Relaxed structures from a DFT study of interstitial H in amorphous In-Ga oxide (In:Ga = 1:2)

They can include metastable forms and reference structures, such as a clean host or a free molecule. Learned potentials proposed many of the starting structures, and made any amorphous part.

A periodic cell (Ga48HIn24O108, charge +1), relaxed in HSE06:
181
Lattice="13.0655 0 0 0 13.0655 0 0 0 13.0655" pbc="T T T"
O 11.905 0.3 0.007
O 4.275 7.653 0.114
O 7.368 8.937 0.24
Ga 1.882 9.999 0.428
O 7.426 4.141 0.472
O 12.227 8.089 0.505
Ga 7.492 2.307 0.583
H 11.777 1.054 0.68
O 3.817 2.562 0.727
O 1.214 0.686 0.906
O 9.3 2.107 0.94
O 11.677 5.238 1.014
O 2.851 5.61 1.093
Ga 0.597 5.157 1.196
O 6.617 6.59 1.323
O 11.373 11.027 1.332
In 3.347 0.405 1.412
O 7.91 12.193 1.4
Ga 12.937 12.213 1.44
O 1.854 8.468 1.453
O 11.769 2.213 1.644
Ga 3.181 3.912 1.782
Ga 3.301 7.329 1.778
O 1.464 11.238 1.833
O 1.344 3.619 1.859
Ga 7.536 5.18 1.999
Ga 9.561 11.333 2.04
Ga 7.291 8.504 2.059
O 5.662 9.474 2.065
O 6.603 1.77 2.175
Ga 12.906 8.025 2.253
O 4.984 12.386 2.375
Ga 10.253 1.564 2.452
O 8.964 9.679 2.469
O 0.589 6.375 2.599
Ga 6.742 13.001 2.64
In 0.589 1.943 2.748
Ga 10.927 5.692 2.715
O 9.21 5.149 2.757
O 11.135 7.514 2.933
O 10.069 12.846 2.949
O 12.822 13.05 3.073
Ga 4.866 10.661 3.162
O 2.621 1.052 3.266
O 4.175 6.952 3.26
O 4.132 3.657 3.368
Ga 5.859 2.909 3.485
O 7.974 7.559 3.47
O 0.165 9.309 3.522
Ga 1.616 10.46 3.502
O 6.868 4.41 3.562
Ga 9.658 8.388 3.788
O 11.85 4.701 3.952
O 3.305 10.153 4.003
O 10.068 2.107 4.199
O 7.62 12.713 4.2
In 0.56 5.775 4.605
O 12.771 2.067 4.693
In 8.299 5.655 4.7
O 5.501 1.698 4.847
O 1.657 4.066 4.791
O 5.598 10.968 4.801
Ga 13.061 0.152 4.902
O 10.296 9.744 4.937
In 9.582 0.228 4.979
Ga 3.937 7.019 5.017
O 0.922 11.38 5.011
In 3.444 0.83 5.125
Ga 11.171 3.389 5.064
Ga 3.436 4.059 5.085
In 12.213 10.234 5.119
O 2.11 7.117 5.304
O 9.728 7.069 5.272
Ga 7.17 11.493 5.57
O 9.558 4.285 5.778
O 4.429 5.367 5.892
O 11.633 12.444 5.859
O 1.421 0.63 6.031
O 4.899 8.244 5.978
O 7.544 9.63 6.032
O 7.02 6.354 6.197
O 12.592 6.468 6.249
In 4.249 10.201 6.189
O 3.259 2.628 6.299
O 8.971 11.865 6.321
Ga 6.51 1.628 6.41
O 8.416 1.552 6.526
In 0.956 2.741 6.452
Ga 6.646 8.11 6.549
O 3.73 12.365 6.541
Ga 10.777 6.775 6.684
O 12.037 3.505 6.759
O 6.837 3.577 6.808
O 12.957 9.367 6.827
In 9.38 9.858 6.88
O 6.596 12.719 6.896
Ga 8.679 3.354 7.046
Ga 5.909 5.16 7.124
In 1.433 7.932 7.051
In 1.741 11.764 7.062
O 2.535 9.79 7.377
O 1.429 4.676 7.544
O 10.413 8.262 7.754
Ga 11.641 12.359 7.8
O 5.391 1.489 7.873
Ga 12.8 5.347 7.906
Ga 5.042 12.608 8.014
Ga 3.892 2.463 8.098
O 10.953 5.633 8.116
O 5.115 10.698 8.08
In 8.492 13.028 8.074
O 10.815 10.738 8.233
O 10.566 0.661 8.302
Ga 11.917 9.174 8.309
O 3.051 7.224 8.369
O 6.91 8.3 8.364
O 0.268 12.058 8.41
O 0.387 2.002 8.471
O 4.202 4.228 8.541
In 11.503 2.589 8.623
Ga 2.716 5.42 8.638
O 0.245 7.104 8.645
O 9.52 3.276 8.7
O 3.014 1.03 8.779
O 6.373 5.683 8.846
O 8.223 11.167 8.989
In 3.2 9.043 9.515
In 6.527 10.056 9.523
O 7.733 1.148 9.623
Ga 7.506 7.089 9.612
Ga 1.509 1.281 9.677
O 12.389 4.345 9.695
O 12.694 9.361 9.941
O 5.327 12.679 9.893
Ga 10.788 5.605 9.974
O 9.041 6.208 10.043
O 2.449 10.917 10.118
Ga 8.791 2.517 10.222
In 5.636 4.436 10.3
O 2.103 5.099 10.329
Ga 0.287 7.671 10.405
In 9.704 10.641 10.352
O 8.18 8.924 10.531
In 0.389 11.275 10.475
Ga 6.179 1.085 10.598
O 11.394 11.893 10.644
O 4.964 2.469 10.736
O 4.886 9.454 10.69
O 0.79 0.207 10.95
O 7.543 3.641 10.906
O 11.829 6.828 11.03
Ga 0.653 4.148 11.072
O 1.966 7.972 11.074
O 10.234 1.866 11.207
O 1.991 2.471 11.236
In 4.046 11.677 11.259
O 6.82 6.61 11.409
Ga 10.606 0.112 11.658
O 10.393 4.681 11.693
O 9.077 12.16 11.836
O 4.592 5.197 11.937
In 8.412 5.293 11.909
Ga 3.672 2.151 11.996
In 2.738 6.244 12.01
O 10.274 9.512 12.036
O 12.777 2.885 12.126
O 6.114 11.317 12.092
Ga 8.734 8.449 12.227
O 3.702 0.343 12.407
O 6.915 1.054 12.387
Ga 0.675 1.353 12.364
O 0.782 5.454 12.469
O 0.341 10.534 12.561
Ga 7.475 12.325 12.681
Ga 5.66 6.432 12.841
Ga 11.271 6.601 12.785
O 9.445 6.905 12.949
In 5.362 9.546 12.948
In 10.922 3.185 12.975
Ga 11.741 9.806 13.041
O 3.513 10.591 13.026

A periodic cell (Ga48HIn24O108, charge +1), relaxed in r2SCAN:
181
Lattice="13.0655 0 0 0 13.0655 0 0 0 13.0655" pbc="T T T"
In 10.985 3.342 0.123
O 4.266 7.621 0.13
O 11.659 0.283 0.172
O 7.337 8.878 0.257
O 9.372 1.9 0.539
Ga 7.544 2.259 0.504
O 7.54 4.097 0.523
O 12.242 8.106 0.515
Ga 1.895 10.029 0.456
O 3.81 2.534 0.749
O 1.126 0.703 0.923
O 11.706 5.285 1.073
O 2.799 5.612 1.13
Ga 0.678 5.232 1.214
O 7.905 12.122 1.331
In 3.267 0.345 1.422
O 6.618 6.535 1.362
O 11.368 10.953 1.416
Ga 12.938 12.231 1.398
O 1.873 8.503 1.482
Ga 10.596 0.933 1.604
O 1.321 3.619 1.834
Ga 3.17 3.889 1.795
Ga 3.295 7.341 1.814
O 1.521 11.309 1.857
O 11.559 2.453 1.993
Ga 7.566 5.137 2.046
Ga 9.521 11.215 2.039
O 6.67 1.754 2.13
Ga 7.24 8.425 2.082
O 5.617 9.417 2.065
Ga 12.856 8.049 2.288
O 4.982 12.369 2.333
O 8.895 9.599 2.495
O 0.59 6.421 2.635
Ga 6.752 12.978 2.574
In 0.496 2.017 2.798
O 9.234 5.128 2.813
Ga 10.945 5.693 2.786
O 10.015 12.81 2.847
O 12.725 0.026 3.049
O 11.109 7.526 2.969
Ga 4.863 10.652 3.145
O 2.555 1.035 3.277
O 4.193 6.899 3.267
O 4.141 3.622 3.365
H 10.622 2.292 3.459
Ga 5.873 2.862 3.451
O 7.926 7.513 3.523
O 0.15 9.345 3.524
Ga 1.623 10.466 3.508
O 6.871 4.369 3.594
Ga 9.616 8.367 3.848
O 3.31 10.124 4.008
O 11.867 4.738 4.051
O 7.638 12.697 4.134
O 10.136 2.218 4.316
In 0.593 5.795 4.642
In 8.27 5.649 4.749
O 5.498 1.656 4.816
O 12.782 2.077 4.787
O 1.664 4.052 4.772
O 5.597 10.989 4.777
Ga 0.023 0.158 4.892
In 9.586 0.276 4.882
Ga 3.943 7.01 5.027
O 10.258 9.751 4.953
O 0.935 11.404 4.999
In 3.434 0.82 5.123
Ga 3.444 4.042 5.083
In 12.181 10.272 5.118
Ga 11.189 3.508 5.253
O 9.707 7.08 5.324
O 2.116 7.158 5.296
Ga 7.188 11.493 5.525
O 11.636 12.434 5.809
O 9.557 4.353 5.872
O 4.412 5.362 5.901
O 4.905 8.241 5.977
O 7.529 9.626 6.015
O 1.43 0.619 6.072
O 6.99 6.338 6.245
In 4.248 10.195 6.171
O 8.984 11.891 6.247
O 3.27 2.621 6.318
O 12.599 6.5 6.287
Ga 6.495 1.626 6.392
O 8.405 1.57 6.463
In 0.966 2.731 6.514
O 3.737 12.349 6.546
Ga 6.646 8.106 6.569
Ga 10.775 6.809 6.732
O 6.804 3.567 6.804
O 12.955 9.405 6.836
O 12.068 3.565 6.902
In 9.339 9.892 6.933
O 6.598 12.704 6.87
Ga 8.646 3.358 7.072
In 1.4 7.915 7.064
In 1.742 11.755 7.089
Ga 5.863 5.139 7.169
O 2.529 9.775 7.384
O 1.447 4.681 7.55
O 10.399 8.293 7.805
Ga 11.654 12.387 7.752
O 5.384 1.468 7.871
Ga 12.783 5.298 7.927
Ga 5.052 12.583 7.997
In 8.502 13.03 8.024
Ga 3.897 2.461 8.128
O 5.098 10.669 8.097
O 10.549 0.673 8.197
O 10.948 5.673 8.163
O 10.83 10.78 8.227
Ga 11.915 9.215 8.322
O 3.074 7.219 8.353
O 6.915 8.305 8.384
O 0.262 12.1 8.429
O 0.37 2.01 8.526
O 4.237 4.243 8.529
Ga 2.729 5.427 8.644
O 9.491 3.322 8.701
O 0.26 7.079 8.682
O 3.005 1.039 8.831
In 11.47 2.532 8.835
O 6.408 5.663 8.876
O 8.243 11.11 8.897
In 3.195 9.065 9.475
O 7.72 1.153 9.579
Ga 7.512 7.089 9.631
In 6.52 10.068 9.566
Ga 1.491 1.284 9.723
O 12.4 4.372 9.751
O 5.338 12.663 9.875
Ga 10.8 5.63 10.011
O 12.695 9.381 9.961
O 9.042 6.207 10.096
O 2.436 10.962 10.097
Ga 8.801 2.502 10.205
In 5.655 4.445 10.35
O 2.143 5.098 10.349
In 9.707 10.657 10.34
Ga 0.288 7.685 10.424
In 0.382 11.305 10.493
Ga 6.167 1.095 10.556
O 8.172 8.914 10.559
O 4.932 2.469 10.713
O 4.857 9.415 10.701
O 11.405 11.877 10.666
O 10.426 1.857 10.868
O 0.673 0.266 11.001
O 7.556 3.574 10.986
Ga 0.664 4.183 11.111
O 11.805 6.886 11.053
O 1.969 8.021 11.086
In 4.045 11.682 11.249
O 1.96 2.499 11.285
O 6.787 6.542 11.422
Ga 10.639 0.164 11.626
O 9.047 12.253 11.702
O 10.429 4.702 11.754
In 8.429 5.277 11.947
Ga 3.667 2.154 12.014
O 4.577 5.132 12.018
In 2.756 6.283 12.014
O 6.156 11.25 11.996
O 10.238 9.569 12.087
O 12.761 2.964 12.235
Ga 8.737 8.455 12.259
O 3.63 0.335 12.398
O 6.827 1.015 12.365
Ga 0.636 1.428 12.41
O 0.768 5.531 12.47
O 0.334 10.617 12.63
Ga 7.476 12.31 12.61
Ga 11.275 6.618 12.811
Ga 5.656 6.392 12.882
In 5.353 9.518 12.931
O 9.446 6.918 12.999
O 3.529 10.614 13.038
Ga 11.739 9.82 13.059

A periodic cell (Ga48HIn24O108, charge +1), relaxed in HSE06:
181
Lattice="13.0655 0 0 0 13.0655 0 0 0 13.0655" pbc="T T T"
O 11.669 0.306 0.149
In 10.988 3.369 0.136
O 4.277 7.633 0.135
O 7.338 8.879 0.258
Ga 1.884 10.017 0.448
O 9.384 1.925 0.541
Ga 7.555 2.265 0.511
O 7.556 4.1 0.513
O 12.237 8.133 0.529
O 3.782 2.536 0.74
O 1.123 0.695 0.922
O 11.697 5.304 1.06
O 2.814 5.608 1.132
Ga 0.682 5.228 1.225
O 7.908 12.14 1.339
In 3.279 0.377 1.428
O 6.625 6.539 1.358
O 11.364 10.986 1.39
Ga 12.941 12.234 1.414
O 1.869 8.492 1.477
Ga 10.601 0.946 1.586
Ga 3.169 3.888 1.803
Ga 3.301 7.341 1.804
O 1.492 11.283 1.85
O 1.324 3.628 1.869
O 11.569 2.454 1.99
Ga 7.571 5.141 2.033
Ga 9.521 11.235 2.036
O 6.672 1.764 2.133
Ga 7.253 8.445 2.084
O 5.64 9.447 2.071
Ga 12.872 8.053 2.29
O 4.983 12.383 2.348
O 8.912 9.617 2.495
O 0.579 6.415 2.641
Ga 6.752 12.989 2.577
In 0.497 2.01 2.792
O 9.233 5.159 2.808
Ga 10.948 5.703 2.786
O 10.019 12.831 2.837
O 11.118 7.532 2.96
O 12.736 0.029 3.053
Ga 4.87 10.665 3.157
O 2.568 1.03 3.279
O 4.17 6.933 3.278
O 4.145 3.633 3.369
H 10.665 2.262 3.482
Ga 5.878 2.875 3.459
O 7.941 7.537 3.524
O 0.16 9.342 3.531
Ga 1.626 10.469 3.507
O 6.887 4.373 3.582
Ga 9.634 8.372 3.841
O 3.313 10.15 4.006
O 11.864 4.75 4.053
O 7.637 12.694 4.133
O 10.18 2.198 4.335
In 8.276 5.672 4.738
In 0.593 5.803 4.65
O 5.496 1.669 4.819
O 12.819 2.074 4.777
O 1.668 4.08 4.802
O 5.603 10.974 4.792
Ga 0.027 0.16 4.896
In 9.571 0.276 4.874
O 10.288 9.748 4.947
Ga 3.94 7.016 5.039
O 0.937 11.4 5
In 3.428 0.823 5.13
Ga 3.444 4.047 5.09
In 12.205 10.261 5.127
Ga 11.178 3.533 5.256
O 9.729 7.074 5.317
O 2.117 7.15 5.329
Ga 7.184 11.5 5.537
O 11.647 12.424 5.801
O 9.535 4.347 5.853
O 4.422 5.363 5.901
O 4.907 8.247 5.983
O 7.539 9.633 6.043
O 1.434 0.611 6.074
O 6.998 6.345 6.238
In 4.251 10.197 6.184
O 8.983 11.898 6.241
O 3.261 2.619 6.307
O 12.601 6.478 6.293
Ga 6.488 1.629 6.395
O 8.395 1.571 6.455
In 0.956 2.727 6.511
O 3.736 12.354 6.548
Ga 6.648 8.111 6.57
Ga 10.788 6.811 6.737
O 6.799 3.567 6.813
O 12.959 9.377 6.832
O 12.06 3.557 6.894
In 9.366 9.9 6.898
O 6.605 12.719 6.872
Ga 8.639 3.353 7.059
In 1.416 7.918 7.089
In 1.747 11.755 7.08
Ga 5.875 5.146 7.161
O 2.538 9.783 7.395
O 1.442 4.646 7.579
Ga 11.654 12.383 7.736
O 10.411 8.306 7.781
O 5.363 1.467 7.859
Ga 12.784 5.284 7.933
Ga 5.06 12.588 7.998
In 8.504 13.034 8.023
Ga 3.879 2.461 8.116
O 5.128 10.686 8.074
O 10.545 0.662 8.176
O 10.959 5.679 8.174
O 10.82 10.784 8.211
Ga 11.909 9.239 8.313
O 3.07 7.218 8.384
O 6.907 8.282 8.388
O 0.257 12.058 8.41
O 0.337 1.976 8.507
O 4.217 4.232 8.542
O 9.486 3.308 8.683
Ga 2.711 5.421 8.664
O 0.296 7.038 8.685
O 2.98 1.065 8.839
In 11.454 2.519 8.825
O 6.388 5.653 8.882
O 8.234 11.138 8.918
In 3.185 9.049 9.518
In 6.526 10.048 9.527
O 7.705 1.158 9.571
Ga 7.505 7.065 9.626
Ga 1.465 1.296 9.724
O 12.398 4.347 9.754
O 12.713 9.359 9.937
O 5.311 12.676 9.883
Ga 10.799 5.606 10.023
O 9.047 6.214 10.085
O 2.431 10.937 10.129
Ga 8.79 2.506 10.193
In 5.63 4.418 10.334
O 2.142 5.076 10.368
Ga 0.288 7.664 10.412
In 9.678 10.658 10.357
In 0.377 11.292 10.483
Ga 6.162 1.093 10.563
O 8.175 8.945 10.552
O 4.924 2.459 10.744
O 4.87 9.445 10.688
O 11.393 11.843 10.674
O 10.408 1.82 10.821
O 0.649 0.257 10.985
O 7.539 3.588 10.953
Ga 0.655 4.168 11.122
O 11.825 6.846 11.071
O 1.966 7.985 11.089
O 1.93 2.478 11.287
In 4.045 11.674 11.259
O 6.829 6.592 11.434
Ga 10.637 0.153 11.608
O 10.383 4.632 11.714
O 9.05 12.242 11.729
In 8.424 5.27 11.923
Ga 3.632 2.128 12.008
O 4.604 5.181 11.985
In 2.759 6.262 12.018
O 6.126 11.28 12.049
O 10.237 9.549 12.081
O 12.747 2.955 12.248
Ga 8.72 8.444 12.241
O 3.624 0.32 12.417
O 6.851 1.027 12.363
Ga 0.576 1.392 12.413
O 0.789 5.503 12.487
O 0.335 10.591 12.604
Ga 7.472 12.319 12.621
Ga 11.279 6.669 12.829
Ga 5.676 6.425 12.868
In 5.357 9.536 12.948
O 9.45 6.908 12.965
Ga 11.732 9.841 13.047
O 3.518 10.585 13.027

A periodic cell (Ga48HIn24O108, charge +1), relaxed in r2SCAN:
181
Lattice="13.0655 0 0 0 13.0655 0 0 0 13.0655" pbc="T T T"
O 11.915 0.21 0.053
O 4.291 7.67 0.084
O 7.356 8.938 0.225
Ga 1.843 10 0.379
O 7.458 4.102 0.487
O 12.238 8.045 0.477
Ga 7.565 2.269 0.612
O 3.852 2.615 0.692
O 1.323 0.715 0.89
O 9.37 2.053 0.979
O 11.671 5.233 1.026
O 2.89 5.667 1.084
Ga 0.582 5.141 1.208
In 3.417 0.435 1.343
O 6.616 6.57 1.315
O 11.285 10.922 1.331
O 7.894 12.178 1.407
O 1.918 8.513 1.471
Ga 12.758 12.178 1.45
O 11.863 2.459 1.778
Ga 3.226 3.972 1.756
Ga 3.345 7.369 1.793
O 1.302 11.193 1.765
O 1.407 3.671 1.911
Ga 7.518 5.148 2.004
Ga 7.262 8.493 2.042
O 5.616 9.441 2.036
Ga 9.514 11.313 2.042
O 6.615 1.772 2.183
Ga 12.803 7.982 2.254
O 5.016 12.384 2.315
Ga 10.461 1.506 2.414
O 8.883 9.677 2.507
In 0.702 1.876 2.606
O 0.563 6.37 2.599
Ga 10.876 5.672 2.693
Ga 6.757 13.009 2.655
O 9.169 5.11 2.818
O 11.043 7.502 2.9
O 10.074 12.838 2.936
O 12.75 0.002 3.048
Ga 4.868 10.672 3.121
O 2.658 0.977 3.253
O 4.225 6.914 3.258
O 4.106 3.631 3.377
Ga 1.595 10.355 3.388
Ga 5.837 2.899 3.484
O 7.92 7.564 3.484
O 0.143 9.204 3.526
O 6.807 4.424 3.575
Ga 9.617 8.4 3.811
O 3.303 10.12 3.924
O 11.773 4.756 4.017
O 7.662 12.725 4.2
O 10.403 2.062 4.266
H 12.04 1.912 4.475
O 13.015 1.906 4.637
In 0.547 5.775 4.609
In 8.169 5.75 4.703
O 5.508 1.669 4.837
O 1.619 4.041 4.83
O 5.581 11.018 4.766
O 10.29 9.748 4.936
O 0.966 11.3 4.873
Ga 0.217 13.015 4.874
In 9.659 0.215 4.984
Ga 3.925 7.02 5.008
In 3.459 0.804 5.128
Ga 3.407 4.045 5.092
In 12.232 10.234 5.101
Ga 10.899 3.66 5.182
O 2.093 7.138 5.264
O 9.685 7.089 5.306
Ga 7.192 11.475 5.532
O 11.7 12.443 5.805
O 9.351 4.37 5.865
O 4.371 5.371 5.91
O 4.839 8.29 5.959
O 7.532 9.626 5.997
O 1.495 0.564 6.123
In 4.138 10.243 6.099
O 6.912 6.391 6.218
O 3.269 2.614 6.32
O 12.572 6.449 6.265
O 9.009 11.854 6.307
Ga 6.507 1.619 6.403
O 8.417 1.593 6.512
In 0.962 2.72 6.495
Ga 6.569 8.16 6.572
O 3.84 12.382 6.568
O 11.963 3.366 6.67
Ga 10.763 6.794 6.708
O 12.892 9.299 6.794
O 6.752 3.569 6.862
In 9.366 9.835 6.892
O 6.664 12.713 6.87
In 1.437 7.988 7.013
Ga 8.575 3.365 7.165
Ga 5.832 5.167 7.152
O 2.504 9.861 7.405
O 1.409 4.667 7.557
In 2.063 12.067 7.67
Ga 11.654 12.353 7.725
O 10.375 8.238 7.823
O 5.394 1.444 7.883
Ga 12.836 5.425 7.971
O 5.126 10.643 8.043
Ga 5.177 12.547 7.996
Ga 3.894 2.409 8.125
O 10.963 5.587 8.102
In 8.536 13.023 8.06
O 10.577 0.664 8.234
O 10.821 10.739 8.208
O 3.072 7.239 8.289
Ga 11.914 9.161 8.313
O 6.893 8.307 8.373
O 0.214 12.049 8.447
O 0.381 1.991 8.477
In 11.492 2.587 8.611
O 4.176 4.202 8.55
Ga 2.728 5.443 8.614
O 0.239 7.17 8.64
O 2.923 0.935 8.739
O 9.508 3.284 8.759
O 6.368 5.685 8.854
O 8.23 11.135 8.953
In 3.208 9.1 9.411
O 7.758 1.123 9.626
Ga 7.519 7.09 9.616
In 6.521 10.063 9.552
O 12.413 4.341 9.698
Ga 1.51 1.42 9.771
O 12.677 9.385 9.947
O 2.458 11.111 9.879
O 5.396 12.645 9.87
Ga 10.799 5.573 9.977
O 9.049 6.178 10.046
Ga 8.817 2.466 10.285
In 5.655 4.43 10.314
O 2.01 5.332 10.286
In 9.723 10.626 10.32
Ga 0.307 7.705 10.416
O 8.145 8.881 10.53
In 0.342 11.319 10.474
Ga 6.201 1.074 10.613
O 11.368 11.919 10.625
O 4.973 2.45 10.668
O 4.823 9.503 10.68
O 7.558 3.603 10.932
O 0.88 0.24 11.001
O 2.122 2.717 11.001
O 11.844 6.827 11.006
Ga 0.723 4.155 11.066
O 1.981 8.104 11.071
In 4.024 11.722 11.21
O 10.263 1.82 11.253
O 6.816 6.555 11.404
O 10.446 4.668 11.723
Ga 10.608 0.053 11.769
O 4.557 5.176 11.937
In 8.436 5.258 11.926
O 9.072 12.096 11.863
Ga 3.65 2.235 11.954
In 2.731 6.33 12.015
O 10.273 9.458 11.982
O 12.856 2.85 12.108
O 6.106 11.314 12.065
Ga 8.725 8.423 12.225
O 3.771 0.418 12.326
O 6.955 1.044 12.393
Ga 0.371 1.167 12.483
O 0.791 5.449 12.485
O 0.31 10.467 12.473
Ga 7.469 12.3 12.686
Ga 5.65 6.408 12.832
Ga 11.272 6.544 12.752
In 5.327 9.563 12.924
In 11 3.123 13.008
O 9.444 6.886 12.965
Ga 11.727 9.752 13.003
O 3.463 10.659 12.978

A periodic cell (Ga48HIn24O108, charge +1), relaxed in HSE06:
181
Lattice="13.0655 0 0 0 13.0655 0 0 0 13.0655" pbc="T T T"
O 11.937 0.183 0.049
O 4.304 7.689 0.08
O 7.348 8.932 0.223
Ga 1.827 9.995 0.362
O 7.488 4.098 0.483
O 12.221 8.043 0.486
Ga 7.577 2.27 0.625
O 3.85 2.632 0.691
O 1.37 0.771 0.882
O 9.377 2.056 0.999
O 11.663 5.24 1.029
O 2.929 5.673 1.075
Ga 0.555 5.126 1.221
O 6.611 6.565 1.309
O 11.255 10.912 1.317
In 3.441 0.48 1.359
O 7.89 12.189 1.418
O 1.929 8.525 1.473
Ga 12.71 12.155 1.466
O 1.256 11.184 1.737
O 11.869 2.447 1.759
Ga 3.225 3.984 1.762
Ga 3.355 7.378 1.78
O 1.411 3.687 1.943
Ga 7.518 5.15 1.993
Ga 7.258 8.504 2.043
O 5.627 9.47 2.038
Ga 9.497 11.315 2.046
O 6.614 1.779 2.19
Ga 12.797 7.973 2.254
O 5.016 12.4 2.335
Ga 10.474 1.504 2.42
O 8.874 9.682 2.516
In 0.71 1.872 2.588
O 0.558 6.365 2.603
Ga 10.871 5.672 2.696
Ga 6.756 13.019 2.666
O 9.162 5.131 2.817
O 11.041 7.498 2.901
O 10.076 12.834 2.939
O 12.751 0.015 3.033
Ga 4.87 10.685 3.133
O 2.671 0.986 3.264
O 4.203 6.954 3.269
O 4.109 3.648 3.383
Ga 1.594 10.355 3.358
Ga 5.836 2.909 3.491
O 7.922 7.569 3.479
O 0.151 9.196 3.514
O 6.817 4.425 3.565
Ga 9.617 8.396 3.802
O 3.296 10.162 3.921
O 11.769 4.758 4.014
O 7.662 12.722 4.205
O 10.416 2.05 4.267
H 12.065 1.918 4.468
O 13.036 1.905 4.62
In 0.548 5.781 4.614
In 8.174 5.757 4.694
O 5.504 1.685 4.846
O 5.586 11.005 4.781
O 0.943 11.301 4.831
O 1.619 4.064 4.861
O 10.32 9.742 4.917
Ga 0.21 13.014 4.869
In 9.656 0.211 4.98
Ga 3.922 7.026 5.018
In 3.447 0.804 5.14
Ga 3.405 4.049 5.098
In 12.259 10.208 5.096
Ga 10.895 3.657 5.171
O 2.094 7.13 5.3
O 9.685 7.087 5.303
Ga 7.188 11.483 5.547
O 11.701 12.443 5.801
O 9.347 4.362 5.853
O 4.379 5.371 5.912
O 4.842 8.298 5.965
O 7.545 9.635 6.022
O 1.488 0.555 6.12
In 4.148 10.25 6.117
O 6.918 6.398 6.205
O 3.255 2.611 6.314
O 12.563 6.426 6.26
O 9.009 11.861 6.308
Ga 6.508 1.627 6.407
O 8.416 1.594 6.513
In 0.956 2.718 6.491
Ga 6.575 8.165 6.568
O 3.833 12.389 6.579
O 11.957 3.342 6.651
Ga 10.767 6.789 6.702
O 12.914 9.287 6.789
In 9.401 9.84 6.846
O 6.761 3.573 6.871
O 6.673 12.732 6.875
In 1.465 7.998 7.038
Ga 5.851 5.176 7.142
Ga 8.582 3.362 7.159
O 2.527 9.866 7.428
O 1.4 4.652 7.578
In 2.071 12.073 7.691
Ga 11.656 12.352 7.716
O 10.393 8.251 7.788
O 5.381 1.451 7.873
Ga 12.837 5.429 7.97
O 5.167 10.666 8.018
Ga 5.189 12.559 8.001
Ga 3.878 2.406 8.114
O 10.969 5.591 8.105
In 8.542 13.027 8.063
O 10.582 0.658 8.236
O 10.817 10.741 8.189
O 3.065 7.238 8.326
Ga 11.916 9.18 8.297
O 6.886 8.282 8.371
O 0.215 12.034 8.44
O 0.373 1.99 8.47
In 11.492 2.588 8.583
O 4.152 4.186 8.569
Ga 2.714 5.436 8.632
O 0.256 7.157 8.634
O 2.904 0.943 8.738
O 9.514 3.264 8.753
O 6.356 5.674 8.855
O 8.218 11.173 8.994
In 3.194 9.092 9.454
In 6.527 10.041 9.514
O 7.751 1.127 9.622
Ga 7.519 7.074 9.614
O 12.402 4.328 9.697
Ga 1.492 1.42 9.77
O 12.694 9.376 9.92
O 2.455 11.105 9.896
O 5.373 12.666 9.877
Ga 10.805 5.561 9.981
O 9.056 6.169 10.036
Ga 8.813 2.463 10.283
In 5.643 4.412 10.299
O 2.003 5.307 10.303
In 9.697 10.631 10.337
Ga 0.304 7.697 10.404
O 8.145 8.891 10.515
In 0.331 11.314 10.469
Ga 6.202 1.076 10.622
O 11.354 11.899 10.628
O 4.978 2.45 10.698
O 4.836 9.53 10.66
O 7.556 3.616 10.908
O 0.863 0.232 10.991
O 2.106 2.692 11.018
O 11.859 6.805 11.014
Ga 0.708 4.141 11.074
O 1.978 8.071 11.071
In 4.027 11.725 11.218
O 10.231 1.799 11.28
O 6.854 6.589 11.413
O 10.437 4.654 11.729
Ga 10.611 0.039 11.776
O 4.579 5.223 11.897
In 8.436 5.251 11.911
O 9.078 12.084 11.897
Ga 3.64 2.218 11.96
In 2.729 6.306 12.018
O 10.261 9.443 11.972
O 12.837 2.824 12.095
O 6.084 11.339 12.108
Ga 8.703 8.41 12.209
O 3.782 0.412 12.348
O 6.975 1.052 12.396
O 0.296 10.425 12.444
Ga 0.386 1.155 12.487
O 0.808 5.413 12.507
Ga 7.467 12.307 12.697
Ga 5.661 6.439 12.814
Ga 11.262 6.546 12.754
O 9.439 6.88 12.941
In 5.324 9.581 12.933
O 3.446 10.634 12.948
In 10.992 3.103 12.996
Ga 11.711 9.741 12.992
